Relaxed structures from a DFT study of the fcc Ir(111) / 27.8 O atoms per nm² / fcc Ir(111) junction

They can include metastable forms and reference structures, such as a clean host or a free molecule. Learned potentials proposed many of the starting structures, and made any amorphous part.

The stack (Ir95O16), relaxed in r2SCAN under constraints:
111
Lattice="8.1564 0 0 -4.0782 7.0637 0 0 0 38" pbc="T T F"
Ir 0 1.57 6.5
Ir 2.719 1.57 6.5
Ir 5.438 1.57 6.5
Ir -1.359 3.924 6.5
Ir 1.359 3.924 6.5
Ir 4.078 3.924 6.5
Ir -2.719 6.279 6.5
Ir 0 6.279 6.5
Ir 2.719 6.279 6.5
Ir 1.359 0.785 8.72
Ir 4.078 0.785 8.72
Ir 6.797 0.785 8.72
Ir 0 3.139 8.72
Ir 2.719 3.139 8.72
Ir 5.438 3.139 8.72
Ir -1.359 5.494 8.72
Ir 1.359 5.494 8.72
Ir 4.078 5.494 8.72
Ir 1.362 2.342 10.919
Ir 4.071 2.355 10.916
Ir 6.793 2.352 10.934
Ir -0.01 4.717 10.919
Ir 2.722 4.711 10.914
Ir 5.436 4.709 10.923
Ir -1.366 7.06 10.898
Ir 1.357 7.057 10.916
Ir 4.077 7.063 10.923
Ir 2.711 1.571 13.143
Ir 1.353 3.921 13.145
Ir -0.003 6.271 13.143
Ir 0.009 1.561 13.165
Ir 5.445 1.574 13.16
Ir -1.363 3.937 13.165
Ir 4.074 3.921 13.151
Ir -2.72 6.278 13.185
Ir 2.714 6.276 13.151
Ir 4.071 0.781 15.32
Ir 6.793 0.783 15.311
Ir -0.009 3.134 15.323
Ir 2.722 3.123 15.299
Ir 5.434 3.136 15.311
Ir 1.347 5.505 15.299
Ir 4.078 5.494 15.345
Ir 1.406 0.776 15.4
Ir -1.344 5.539 15.4
O 2.632 3.079 17.173
O 1.264 5.449 17.173
O 6.84 0.74 17.278
O 0.019 3.15 17.3
O 5.421 3.199 17.278
O 1.606 0.82 17.443
O 3.961 5.426 17.353
O -1.206 5.689 17.443
Ir 3.304 0.338 18.421
Ir 3.889 3.721 18.391
Ir 2.448 6.216 18.391
Ir 0.095 1.538 18.456
Ir -1.339 4.022 18.456
O 3.742 2.05 19.398
O 0.928 6.925 19.398
O 6.722 2.311 19.486
O 2.531 4.6 19.54
O 5.285 4.559 19.559
O 3.872 7.006 19.559
O 1.278 2.308 19.673
O -0.081 4.661 19.673
Ir 3.882 2.219 21.434
Ir 1.144 6.961 21.434
Ir 1.186 2.233 21.544
Ir 6.629 2.257 21.501
Ir -0.191 4.619 21.544
Ir 2.572 4.624 21.521
Ir 5.264 4.597 21.534
Ir -1.528 6.966 21.521
Ir 3.894 6.969 21.534
Ir 1.177 0.682 23.703
Ir 3.907 0.685 23.692
Ir 6.601 0.677 23.671
Ir -0.176 3.037 23.688
Ir 2.546 3.032 23.684
Ir 5.247 3.022 23.671
Ir -1.539 5.387 23.703
Ir 1.18 5.397 23.684
Ir 3.901 5.391 23.698
Ir -0.174 1.461 25.922
Ir 2.545 1.464 25.923
Ir 5.256 1.465 25.917
Ir -1.54 3.827 25.922
Ir 1.181 3.821 25.918
Ir 3.903 3.82 25.927
Ir -2.9 6.174 25.942
Ir -0.178 6.18 25.923
Ir 2.541 6.178 25.927
Ir 1.183 2.252 28.122
Ir 3.902 2.252 28.122
Ir 6.62 2.252 28.122
Ir -0.177 4.607 28.122
Ir 2.542 4.607 28.122
Ir 5.261 4.607 28.122
Ir -1.536 6.961 28.122
Ir 1.183 6.961 28.122
Ir 3.902 6.961 28.122
Ir 1.183 0.682 30.342
Ir 3.902 0.682 30.342
Ir 6.62 0.682 30.342
Ir -0.177 3.037 30.342
Ir 2.542 3.037 30.342
Ir 5.261 3.037 30.342
Ir -1.536 5.391 30.342
Ir 1.183 5.391 30.342
Ir 3.902 5.391 30.342

The stack (Ir95O16), relaxed in r2SCAN under constraints:
111
Lattice="8.1564 0 0 -4.0782 7.0637 0 0 0 38" pbc="T T F"
Ir 0 1.57 6.5
Ir 2.719 1.57 6.5
Ir 5.438 1.57 6.5
Ir -1.359 3.924 6.5
Ir 1.359 3.924 6.5
Ir 4.078 3.924 6.5
Ir -2.719 6.279 6.5
Ir 0 6.279 6.5
Ir 2.719 6.279 6.5
Ir 1.359 0.785 8.72
Ir 4.078 0.785 8.72
Ir 6.797 0.785 8.72
Ir 0 3.139 8.72
Ir 2.719 3.139 8.72
Ir 5.438 3.139 8.72
Ir -1.359 5.494 8.72
Ir 1.359 5.494 8.72
Ir 4.078 5.494 8.72
Ir 5.437 0.001 10.926
Ir 1.358 2.355 10.925
Ir 4.08 2.352 10.919
Ir 6.791 2.351 10.92
Ir -2.721 4.712 10.9
Ir -0.01 4.707 10.919
Ir 2.725 4.707 10.92
Ir -1.358 7.06 10.917
Ir 4.074 7.061 10.916
Ir -1.359 3.923 13.14
Ir 4.07 3.922 13.141
Ir -2.723 6.271 13.144
Ir -0.012 1.562 13.159
Ir 2.722 1.561 13.159
Ir 5.433 1.558 13.15
Ir 1.355 3.917 13.154
Ir 0.001 6.292 13.173
Ir 2.71 6.292 13.173
Ir 1.355 0.745 15.321
Ir -0.023 3.141 15.3
Ir 2.735 3.141 15.3
Ir 5.433 3.124 15.324
Ir -1.352 5.492 15.308
Ir 1.356 5.477 15.343
Ir 4.065 5.49 15.309
Ir 4.094 0.811 15.407
Ir 6.774 0.813 15.407
O -0.013 3.02 17.17
O 2.721 3.021 17.17
O 1.352 0.79 17.302
O -1.312 5.489 17.282
O 4.018 5.489 17.283
O 4.166 1.009 17.442
O 6.696 1.012 17.442
O 1.353 5.362 17.359
Ir 5.43 2.241 18.421
Ir -0.086 4.428 18.389
Ir 2.791 4.429 18.39
Ir 2.79 0.053 18.453
Ir 8.07 0.053 18.452
O -1.462 3.472 19.399
O 4.165 3.47 19.4
O 1.352 3.692 19.54
O -2.727 6.183 19.483
O -0.062 6.056 19.56
O 2.764 6.056 19.559
O -0.017 1.461 19.672
O 2.717 1.461 19.672
Ir -1.39 3.67 21.435
Ir 4.087 3.668 21.435
Ir -0.031 1.34 21.542
Ir 2.727 1.341 21.542
Ir 5.428 1.357 21.517
Ir 1.349 3.736 21.521
Ir -2.73 6.068 21.499
Ir -0.022 6.053 21.534
Ir 2.717 6.055 21.533
Ir 1.349 0.565 23.688
Ir 4.063 0.558 23.702
Ir 6.79 0.559 23.701
Ir -0.018 2.92 23.683
Ir 2.716 2.92 23.683
Ir 5.427 2.924 23.692
Ir -1.376 5.253 23.669
Ir 1.349 5.274 23.697
Ir 4.072 5.253 23.669
Ir 1.346 2.127 25.917
Ir 4.069 2.131 25.922
Ir 6.781 2.13 25.922
Ir -0.016 4.485 25.925
Ir 2.708 4.484 25.926
Ir 5.423 4.48 25.916
Ir -1.364 6.838 25.922
Ir 1.347 6.833 25.941
Ir 4.057 6.838 25.921
Ir -0.014 1.342 28.121
Ir 2.704 1.342 28.121
Ir 5.423 1.342 28.121
Ir -1.374 3.697 28.121
Ir 1.345 3.697 28.121
Ir 4.064 3.697 28.121
Ir -2.733 6.051 28.121
Ir -0.014 6.051 28.121
Ir 2.704 6.051 28.121
Ir 1.345 0.557 30.341
Ir 4.064 0.557 30.341
Ir 6.783 0.557 30.341
Ir -0.014 2.912 30.341
Ir 2.704 2.912 30.341
Ir 5.423 2.912 30.341
Ir -1.374 5.266 30.341
Ir 1.345 5.266 30.341
Ir 4.064 5.266 30.341

The stack (Ir94O16), relaxed in r2SCAN under constraints:
110
Lattice="8.1564 0 0 -4.0782 7.0637 0 0 0 38" pbc="T T F"
Ir 0 1.57 6.5
Ir 2.719 1.57 6.5
Ir 5.438 1.57 6.5
Ir -1.359 3.924 6.5
Ir 1.359 3.924 6.5
Ir 4.078 3.924 6.5
Ir -2.719 6.279 6.5
Ir 0 6.279 6.5
Ir 2.719 6.279 6.5
Ir 1.359 0.785 8.72
Ir 4.078 0.785 8.72
Ir 6.797 0.785 8.72
Ir 0 3.139 8.72
Ir 2.719 3.139 8.72
Ir 5.438 3.139 8.72
Ir -1.359 5.494 8.72
Ir 1.359 5.494 8.72
Ir 4.078 5.494 8.72
Ir 8.149 0.002 10.92
Ir 1.361 2.343 10.92
Ir 4.079 2.359 10.907
Ir 6.792 2.351 10.936
Ir -0.009 4.716 10.92
Ir 2.72 4.71 10.922
Ir 5.435 4.702 10.92
Ir -1.363 7.062 10.907
Ir 1.364 7.062 10.907
Ir 2.698 1.575 13.141
Ir 5.45 1.577 13.15
Ir -0.006 6.258 13.141
Ir 0.012 1.562 13.159
Ir -1.36 3.938 13.159
Ir 1.369 3.929 13.175
Ir 4.072 3.916 13.159
Ir -2.723 6.276 13.166
Ir 2.709 6.278 13.159
Ir 4.077 0.784 15.254
Ir 6.788 0.794 15.336
Ir 0.003 3.141 15.34
Ir 2.737 3.121 15.346
Ir 5.441 3.127 15.336
Ir 1.352 5.519 15.346
Ir 4.058 5.482 15.341
Ir 1.369 0.787 15.359
Ir -1.352 5.501 15.359
O 1.425 0.769 17.249
O 2.769 2.973 17.239
O -1.34 5.559 17.25
O 1.241 5.621 17.239
O 6.86 0.812 17.329
O 0.07 3.18 17.332
O 5.492 3.181 17.329
O 3.914 5.399 17.333
Ir 0.203 1.555 18.458
Ir 3.98 3.736 18.463
Ir -1.271 4.107 18.458
Ir 2.507 6.288 18.463
O -1.22 2.435 19.572
O 2.641 4.664 19.59
O 5.371 4.671 19.584
O 4.012 7.025 19.584
O 5.357 0.011 19.664
O 1.463 2.226 19.681
O 4.047 2.279 19.664
O -0.059 4.863 19.681
Ir 1.353 2.312 21.575
Ir 4.069 2.347 21.554
Ir -1.335 2.368 21.575
Ir -0.04 4.724 21.575
Ir 2.718 4.708 21.588
Ir 5.427 4.7 21.586
Ir 1.349 7.059 21.554
Ir 4.066 7.059 21.586
Ir -1.375 7.055 21.665
Ir 1.339 0.792 23.778
Ir 4.09 0.791 23.779
Ir 6.779 0.776 23.758
Ir 0.007 3.143 23.754
Ir 2.715 3.128 23.758
Ir 5.421 3.127 23.758
Ir -1.363 5.472 23.778
Ir 1.348 5.495 23.758
Ir 4.074 5.491 23.767
Ir 0.002 1.564 25.999
Ir 2.711 1.568 26.008
Ir 5.429 1.565 25.994
Ir -1.363 3.928 25.999
Ir 1.352 3.92 26.001
Ir 4.076 3.923 26
Ir -2.726 6.274 26.008
Ir -0.005 6.272 26.008
Ir 2.717 6.277 26
Ir 1.356 2.352 28.199
Ir 4.075 2.352 28.199
Ir 6.794 2.352 28.199
Ir -0.003 4.707 28.199
Ir 2.716 4.707 28.199
Ir 5.434 4.707 28.199
Ir -1.363 7.061 28.199
Ir 1.356 7.061 28.199
Ir 4.075 7.061 28.199
Ir 1.356 0.783 30.419
Ir 4.075 0.783 30.419
Ir 6.794 0.783 30.419
Ir -0.003 3.137 30.419
Ir 2.716 3.137 30.419
Ir 5.434 3.137 30.419
Ir -1.363 5.492 30.419
Ir 1.356 5.492 30.419
Ir 4.075 5.492 30.419

The stack (Ir95O16), relaxed in r2SCAN under constraints:
111
Lattice="8.1564 0 0 -4.0782 7.0637 0 0 0 38" pbc="T T F"
Ir 0 1.57 6.5
Ir 2.719 1.57 6.5
Ir 5.438 1.57 6.5
Ir -1.359 3.924 6.5
Ir 1.359 3.924 6.5
Ir 4.078 3.924 6.5
Ir -2.719 6.279 6.5
Ir 0 6.279 6.5
Ir 2.719 6.279 6.5
Ir 1.359 0.785 8.72
Ir 4.078 0.785 8.72
Ir 6.797 0.785 8.72
Ir 0 3.139 8.72
Ir 2.719 3.139 8.72
Ir 5.438 3.139 8.72
Ir -1.359 5.494 8.72
Ir 1.359 5.494 8.72
Ir 4.078 5.494 8.72
Ir 2.716 0.004 10.916
Ir 8.153 0 10.925
Ir 1.359 2.344 10.916
Ir -1.353 2.358 10.916
Ir 4.073 2.356 10.918
Ir 0.003 4.708 10.908
Ir 2.725 4.712 10.914
Ir 5.432 4.708 10.912
Ir 1.358 7.054 10.918
Ir -0.003 1.582 13.145
Ir 5.425 1.567 13.148
Ir 2.72 1.561 13.157
Ir -1.367 3.936 13.174
Ir 1.359 3.928 13.153
Ir 4.082 3.923 13.15
Ir -2.719 6.275 13.18
Ir -0.016 6.268 13.171
Ir 2.701 6.272 13.15
Ir 1.348 0.788 15.328
Ir 4.05 0.776 15.338
Ir 6.79 0.792 15.306
Ir 0.011 3.139 15.314
Ir 2.731 3.132 15.347
Ir 5.419 3.148 15.32
Ir 1.367 5.498 15.343
Ir 4.068 5.503 15.331
Ir -1.373 5.472 15.446
O 4.067 0.698 17.228
O 5.487 3.145 17.197
O 0.018 3.231 17.186
O 1.338 5.484 17.227
O 1.28 0.809 17.313
O 6.724 0.867 17.29
O 4.023 5.554 17.319
O 2.825 3.089 17.361
O -1.294 5.397 17.357
Ir 2.801 1.407 18.407
Ir -0.093 1.816 18.396
Ir 4.336 3.954 18.435
Ir 2.521 6.314 18.428
Ir -1.492 4.934 19.243
O 1.403 2.336 19.543
O -1.293 2.891 19.514
O 7.932 0.196 19.558
O 4.122 2.348 19.561
O 2.868 4.76 19.561
O -1.452 6.894 19.572
O 1.217 7.001 19.61
Ir 5.382 0.043 21.506
Ir 2.651 0.085 21.545
Ir 8.071 0.107 21.539
Ir 1.312 2.439 21.532
Ir 4.032 2.436 21.537
Ir -1.385 2.496 21.507
Ir -2.752 4.799 21.524
Ir -0.115 4.808 21.543
Ir 2.701 4.792 21.544
Ir 1.3 0.875 23.707
Ir 4.027 0.863 23.708
Ir 6.721 0.883 23.688
Ir -0.048 3.222 23.716
Ir 2.666 3.23 23.708
Ir 5.375 3.223 23.718
Ir 1.31 5.587 23.709
Ir 4.015 5.593 23.724
Ir -1.429 5.581 23.752
Ir -0.06 1.671 25.948
Ir 5.382 1.666 25.944
Ir 1.299 4.017 25.948
Ir 4.018 4.018 25.949
Ir -2.777 6.373 25.941
Ir -0.065 6.371 25.94
Ir 2.657 1.665 25.951
Ir -1.417 4.017 25.955
Ir 2.659 6.373 25.958
Ir 2.662 0.094 28.147
Ir 5.381 0.094 28.147
Ir 8.099 0.094 28.147
Ir 1.302 2.449 28.147
Ir 4.021 2.449 28.147
Ir 6.74 2.449 28.147
Ir -0.057 4.804 28.147
Ir 2.662 4.804 28.147
Ir 5.381 4.804 28.147
Ir 1.302 0.879 30.367
Ir 4.021 0.879 30.367
Ir 6.74 0.879 30.367
Ir -0.057 3.234 30.367
Ir 2.662 3.234 30.367
Ir 5.381 3.234 30.367
Ir -1.416 5.588 30.367
Ir 1.302 5.588 30.367
Ir 4.021 5.588 30.367

The stack (Ir95O16), relaxed in r2SCAN under constraints:
111
Lattice="8.1564 0 0 -4.0782 7.0637 0 0 0 38" pbc="T T F"
Ir 0 1.57 6.5
Ir 2.719 1.57 6.5
Ir 5.438 1.57 6.5
Ir -1.359 3.924 6.5
Ir 1.359 3.924 6.5
Ir 4.078 3.924 6.5
Ir -2.719 6.279 6.5
Ir 0 6.279 6.5
Ir 2.719 6.279 6.5
Ir 1.359 0.785 8.72
Ir 4.078 0.785 8.72
Ir 6.797 0.785 8.72
Ir 0 3.139 8.72
Ir 2.719 3.139 8.72
Ir 5.438 3.139 8.72
Ir -1.359 5.494 8.72
Ir 1.359 5.494 8.72
Ir 4.078 5.494 8.72
Ir 5.433 0.001 10.928
Ir -1.361 2.356 10.925
Ir 1.361 2.351 10.906
Ir 4.076 2.358 10.92
Ir -0.008 4.708 10.926
Ir 2.724 4.709 10.904
Ir 5.435 4.711 10.919
Ir -1.364 7.062 10.915
Ir 4.08 7.059 10.906
Ir 0 1.568 13.149
Ir 1.35 3.921 13.139
Ir 2.711 6.281 13.141
Ir 2.713 1.567 13.155
Ir 5.422 1.578 13.17
Ir -1.37 3.922 13.152
Ir 4.089 3.926 13.166
Ir -2.717 6.265 13.17
Ir -0.019 6.279 13.162
Ir 1.373 0.741 15.334
Ir 6.785 0.795 15.293
Ir 0.002 3.129 15.294
Ir 2.747 3.157 15.303
Ir 1.344 5.499 15.281
Ir 4.053 5.513 15.348
Ir 4.036 0.797 15.365
Ir 5.442 3.154 15.418
Ir -1.37 5.472 15.431
O 0.15 3.036 17.139
O 1.21 5.566 17.144
O 6.675 0.886 17.159
O 1.353 0.74 17.313
O 2.737 3.222 17.273
O 4.087 0.74 17.367
O 3.91 5.602 17.369
O 5.588 3.148 17.48
O -1.242 5.329 17.524
Ir 7.931 0.256 18.386
Ir 2.378 4.816 18.377
Ir 4.086 2.388 18.459
Ir -0.904 3.682 18.584
Ir -1.328 6.918 18.597
O 2.585 1.616 19.525
O -0.406 1.893 19.478
O 0.849 4.183 19.46
O 2.448 6.441 19.503
O 3.756 3.997 19.553
O -2.946 6.505 19.578
O 5.273 1.617 19.665
Ir 2.443 1.728 21.504
Ir 5.16 1.73 21.532
Ir -0.302 1.778 21.464
Ir -1.632 4.112 21.465
Ir 1.016 4.118 21.456
Ir 3.796 4.082 21.521
Ir -3.008 6.429 21.527
Ir -0.356 6.434 21.45
Ir 2.415 6.438 21.487
Ir 1.063 2.528 23.638
Ir 2.418 0.167 23.682
Ir 5.14 0.153 23.658
Ir 7.855 0.177 23.656
Ir 3.79 2.513 23.68
Ir 6.503 2.526 23.672
Ir -0.292 4.878 23.684
Ir 2.413 4.876 23.663
Ir 5.138 4.873 23.679
Ir 1.067 0.952 25.894
Ir 3.781 0.958 25.912
Ir 6.503 0.956 25.898
Ir -0.291 3.318 25.912
Ir 2.425 3.311 25.906
Ir 5.143 3.304 25.91
Ir -1.649 5.667 25.914
Ir 1.062 5.657 25.905
Ir 3.786 5.664 25.895
Ir -0.292 1.74 28.103
Ir 2.426 1.74 28.103
Ir 5.145 1.74 28.103
Ir -1.652 4.095 28.103
Ir 1.067 4.095 28.103
Ir 3.786 4.095 28.103
Ir -3.011 6.449 28.103
Ir -0.292 6.449 28.103
Ir 2.427 6.449 28.103
Ir 2.426 0.17 30.323
Ir 5.145 0.17 30.323
Ir 7.864 0.17 30.323
Ir 1.067 2.525 30.323
Ir 3.786 2.525 30.323
Ir 6.505 2.525 30.323
Ir -0.292 4.879 30.323
Ir 2.427 4.879 30.323
Ir 5.145 4.879 30.323

The stack (Ir94O16), relaxed in r2SCAN under constraints:
110
Lattice="8.1564 0 0 -4.0782 7.0637 0 0 0 38" pbc="T T F"
Ir 0 1.57 6.5
Ir 2.719 1.57 6.5
Ir 5.438 1.57 6.5
Ir -1.359 3.924 6.5
Ir 1.359 3.924 6.5
Ir 4.078 3.924 6.5
Ir -2.719 6.279 6.5
Ir 0 6.279 6.5
Ir 2.719 6.279 6.5
Ir 1.359 0.785 8.72
Ir 4.078 0.785 8.72
Ir 6.797 0.785 8.72
Ir 0 3.139 8.72
Ir 2.719 3.139 8.72
Ir 5.438 3.139 8.72
Ir -1.359 5.494 8.72
Ir 1.359 5.494 8.72
Ir 4.078 5.494 8.72
Ir 0.007 0 10.923
Ir 4.078 2.349 10.922
Ir -1.356 2.36 10.923
Ir 1.355 2.352 10.916
Ir -2.716 4.71 10.914
Ir 0.001 4.712 10.909
Ir 2.714 4.712 10.922
Ir -1.356 7.063 10.909
Ir 1.348 7.057 10.918
Ir -1.369 3.904 13.145
Ir -2.741 6.281 13.145
Ir 0.016 6.288 13.144
Ir 0.004 1.572 13.152
Ir 2.719 1.574 13.164
Ir 5.421 1.582 13.162
Ir 1.363 3.922 13.164
Ir 4.073 3.921 13.155
Ir 2.721 6.258 13.162
Ir 1.352 0.779 15.345
Ir 6.793 0.782 15.309
Ir -0.009 3.136 15.345
Ir -1.362 5.493 15.255
Ir 4.079 0.758 15.352
Ir 2.704 3.13 15.365
Ir 5.466 3.141 15.35
Ir 1.337 5.508 15.352
Ir 4.094 5.517 15.35
O 5.432 3.256 17.244
O 4.177 5.431 17.244
O 3.993 0.709 17.26
O 2.789 3.179 17.256
O 1.251 5.457 17.26
O 1.383 0.8 17.354
O 6.75 0.758 17.373
O 0.025 3.152 17.354
Ir 1.116 6.923 18.438
Ir 1.561 2.471 18.48
Ir 6.668 2.532 18.459
Ir 4.168 6.863 18.459
O 5.376 1.53 19.569
O 0.009 1.575 19.559
O 2.654 6.245 19.569
O 2.772 1.635 19.662
O 1.443 3.937 19.662
O -1.503 3.961 19.679
O -2.759 6.135 19.679
O -0.111 6.214 19.657
Ir -0.033 1.55 21.612
Ir 2.691 1.565 21.567
Ir 5.396 1.556 21.573
Ir -1.407 3.897 21.573
Ir 1.342 3.902 21.567
Ir 2.687 6.249 21.573
Ir -2.766 6.25 21.573
Ir -0.03 6.261 21.552
Ir 4.05 3.907 21.666
Ir -0.035 4.685 23.747
Ir -1.398 7.044 23.747
Ir 1.34 2.343 23.766
Ir 4.043 2.315 23.772
Ir 6.757 2.342 23.765
Ir 2.668 4.698 23.772
Ir 5.422 4.7 23.78
Ir 1.317 7.038 23.758
Ir 4.047 7.034 23.765
Ir 1.325 0.77 25.997
Ir 4.055 0.775 25.997
Ir 6.767 0.767 25.994
Ir -0.029 3.116 25.997
Ir 2.684 3.119 26.008
Ir 5.414 3.118 26.013
Ir -1.399 5.471 26.007
Ir 1.34 5.478 25.997
Ir 4.049 5.483 26.013
Ir -0.029 1.552 28.2
Ir 2.69 1.552 28.2
Ir 5.408 1.552 28.2
Ir -1.389 3.907 28.2
Ir 1.33 3.907 28.2
Ir 4.049 3.907 28.2
Ir -2.748 6.261 28.2
Ir -0.029 6.261 28.2
Ir 2.69 6.261 28.2
Ir 1.33 2.337 30.42
Ir 4.049 2.337 30.42
Ir 6.768 2.337 30.42
Ir -0.029 4.692 30.42
Ir 2.69 4.692 30.42
Ir 5.408 4.692 30.42
Ir -1.389 7.046 30.42
Ir 1.33 7.046 30.42
Ir 4.049 7.046 30.42

The stack (Ir95O16), relaxed in r2SCAN under constraints:
111
Lattice="8.1564 0 0 -4.0782 7.0637 0 0 0 38" pbc="T T F"
Ir 0 1.57 6.5
Ir 2.719 1.57 6.5
Ir 5.438 1.57 6.5
Ir -1.359 3.924 6.5
Ir 1.359 3.924 6.5
Ir 4.078 3.924 6.5
Ir -2.719 6.279 6.5
Ir 0 6.279 6.5
Ir 2.719 6.279 6.5
Ir 1.359 0.785 8.72
Ir 4.078 0.785 8.72
Ir 6.797 0.785 8.72
Ir 0 3.139 8.72
Ir 2.719 3.139 8.72
Ir 5.438 3.139 8.72
Ir -1.359 5.494 8.72
Ir 1.359 5.494 8.72
Ir 4.078 5.494 8.72
Ir 2.718 0.002 10.906
Ir 5.446 0 10.923
Ir 8.146 0 10.923
Ir -1.36 2.354 10.922
Ir 1.358 2.359 10.927
Ir 4.079 2.359 10.928
Ir -2.717 4.705 10.914
Ir -0.004 4.705 10.914
Ir 2.718 4.713 10.912
Ir -2.715 6.28 13.148
Ir -0.01 6.279 13.149
Ir 2.716 6.268 13.124
Ir -0.007 1.564 13.166
Ir 2.716 1.565 13.156
Ir 5.438 1.564 13.166
Ir -1.363 3.934 13.153
Ir 1.347 3.914 13.164
Ir 4.085 3.914 13.164
Ir 6.795 0.735 15.337
Ir 1.345 0.773 15.32
Ir 4.088 0.772 15.321
Ir -0.014 3.145 15.342
Ir 2.716 3.132 15.318
Ir 5.444 3.145 15.342
Ir -1.362 5.498 15.329
Ir 1.398 5.479 15.358
Ir 4.033 5.48 15.359
O -1.369 5.623 17.224
O 1.376 0.752 17.304
O 4.053 0.75 17.305
O -0.073 3.17 17.327
O 5.502 3.169 17.327
O 2.717 3.301 17.285
O 6.793 0.384 17.411
Ir 2.718 5.263 17.593
Ir 0.011 1.515 18.486
Ir 5.418 1.514 18.486
Ir 2.715 1.681 18.484
Ir -1.365 4.242 18.462
O 2.711 4.965 19.491
O -1.363 2.511 19.609
O 1.325 2.545 19.592
O 4.105 2.546 19.592
O -2.702 4.894 19.626
O -0.027 4.89 19.627
O 0.027 0.063 19.698
O 5.403 0.062 19.699
O 2.716 0.175 19.659
Ir 2.718 4.872 21.4
Ir -2.704 4.853 21.527
Ir -0.021 4.854 21.528
Ir 0.001 0.163 21.578
Ir 2.718 0.189 21.557
Ir 5.43 0.163 21.578
Ir -1.36 2.512 21.644
Ir 1.353 2.509 21.59
Ir 4.08 2.508 21.59
Ir 2.716 3.318 23.739
Ir -1.363 5.647 23.725
Ir 1.366 5.635 23.721
Ir 4.065 5.635 23.722
Ir 1.356 0.935 23.751
Ir 4.075 0.936 23.751
Ir 6.794 0.923 23.763
Ir 0.01 3.31 23.763
Ir 5.424 3.309 23.763
Ir 0.002 1.724 25.991
Ir 2.718 1.723 25.99
Ir 5.434 1.723 25.991
Ir -1.36 4.079 25.985
Ir 1.359 4.079 25.984
Ir 4.077 4.078 25.984
Ir -2.72 6.433 25.974
Ir 0 6.433 25.974
Ir 2.718 6.435 25.988
Ir 0.001 0.157 28.18
Ir 2.72 0.157 28.18
Ir 5.438 0.157 28.18
Ir -1.359 2.512 28.18
Ir 1.36 2.512 28.18
Ir 4.079 2.512 28.18
Ir -2.718 4.867 28.18
Ir 0.001 4.867 28.18
Ir 2.72 4.867 28.18
Ir 1.36 0.942 30.4
Ir 4.079 0.942 30.4
Ir 6.798 0.942 30.4
Ir 0.001 3.297 30.4
Ir 2.72 3.297 30.4
Ir 5.438 3.297 30.4
Ir -1.359 5.651 30.4
Ir 1.36 5.651 30.4
Ir 4.079 5.651 30.4

The stack (Ir96O16), relaxed in r2SCAN under constraints:
112
Lattice="8.1564 0 0 -4.0782 7.0637 0 0 0 38" pbc="T T F"
Ir 0 1.57 6.5
Ir 2.719 1.57 6.5
Ir 5.438 1.57 6.5
Ir -1.359 3.924 6.5
Ir 1.359 3.924 6.5
Ir 4.078 3.924 6.5
Ir -2.719 6.279 6.5
Ir 0 6.279 6.5
Ir 2.719 6.279 6.5
Ir 1.359 0.785 8.72
Ir 4.078 0.785 8.72
Ir 6.797 0.785 8.72
Ir 0 3.139 8.72
Ir 2.719 3.139 8.72
Ir 5.438 3.139 8.72
Ir -1.359 5.494 8.72
Ir 1.359 5.494 8.72
Ir 4.078 5.494 8.72
Ir 0 0.003 10.918
Ir 2.72 0.002 10.92
Ir 1.358 2.348 10.916
Ir -1.357 2.354 10.917
Ir 4.075 2.357 10.921
Ir 0.002 4.707 10.908
Ir 2.727 4.711 10.915
Ir 5.434 4.708 10.91
Ir 1.357 7.053 10.923
Ir -0.009 6.275 13.147
Ir 2.72 6.279 13.145
Ir -0.004 1.579 13.15
Ir 2.713 1.565 13.158
Ir 5.429 1.567 13.163
Ir -1.364 3.924 13.166
Ir 1.358 3.917 13.158
Ir 4.081 3.92 13.16
Ir -2.722 6.274 13.178
Ir 1.344 0.787 15.336
Ir 4.066 0.775 15.328
Ir 6.789 0.78 15.324
Ir -0.006 3.13 15.335
Ir 5.418 3.151 15.337
Ir 1.363 5.488 15.299
Ir 4.074 5.501 15.343
Ir 2.721 3.127 15.351
Ir -1.358 5.497 15.365
O -0.047 3.191 17.221
O 5.461 3.154 17.222
O 1.27 0.817 17.327
O 4.086 0.765 17.281
O 6.729 0.838 17.317
O 2.757 3.121 17.335
O -1.309 5.436 17.331
O 1.392 5.377 17.264
O 4.077 5.525 17.361
Ir 2.708 1.526 18.477
Ir -0.1 1.765 18.453
Ir 4.316 3.924 18.496
Ir 0.061 6.136 18.477
Ir 2.657 6.296 18.509
Ir -1.593 4.592 19.492
O -1.429 6.88 19.649
O 5.385 0.03 19.73
O 8.042 0.141 19.653
O 4.095 2.347 19.664
O 1.348 2.382 19.652
O -1.356 2.673 19.683
O 2.921 4.732 19.685
Ir -0.027 0.049 21.67
Ir 2.711 0.031 21.698
Ir 5.42 0.01 21.693
Ir -1.349 2.395 21.699
Ir 1.348 2.395 21.653
Ir 4.058 2.388 21.666
Ir -2.707 4.746 21.734
Ir 2.741 4.747 21.673
Ir -0.048 4.762 21.702
Ir 1.345 0.832 23.848
Ir 4.067 0.825 23.864
Ir 6.782 0.824 23.859
Ir -0.006 3.176 23.864
Ir 2.706 3.177 23.852
Ir 5.415 3.171 23.874
Ir -1.376 5.536 23.908
Ir 1.357 5.534 23.86
Ir 4.055 5.54 23.869
Ir -0.008 1.62 26.1
Ir 2.705 1.615 26.101
Ir 5.427 1.615 26.099
Ir -1.37 3.969 26.105
Ir 1.348 3.968 26.099
Ir 4.065 3.971 26.099
Ir -2.733 6.326 26.095
Ir -0.015 6.323 26.101
Ir 2.7 6.326 26.117
Ir -0.011 0.045 28.301
Ir 2.708 0.045 28.301
Ir 5.427 0.045 28.301
Ir -1.37 2.4 28.301
Ir 1.348 2.4 28.301
Ir 4.067 2.4 28.301
Ir -2.73 4.754 28.301
Ir -0.011 4.754 28.301
Ir 2.708 4.754 28.301
Ir 1.348 0.83 30.521
Ir 4.067 0.83 30.521
Ir 6.786 0.83 30.521
Ir -0.011 3.184 30.521
Ir 2.708 3.184 30.521
Ir 5.427 3.184 30.521
Ir -1.37 5.539 30.521
Ir 1.348 5.539 30.521
Ir 4.067 5.539 30.521
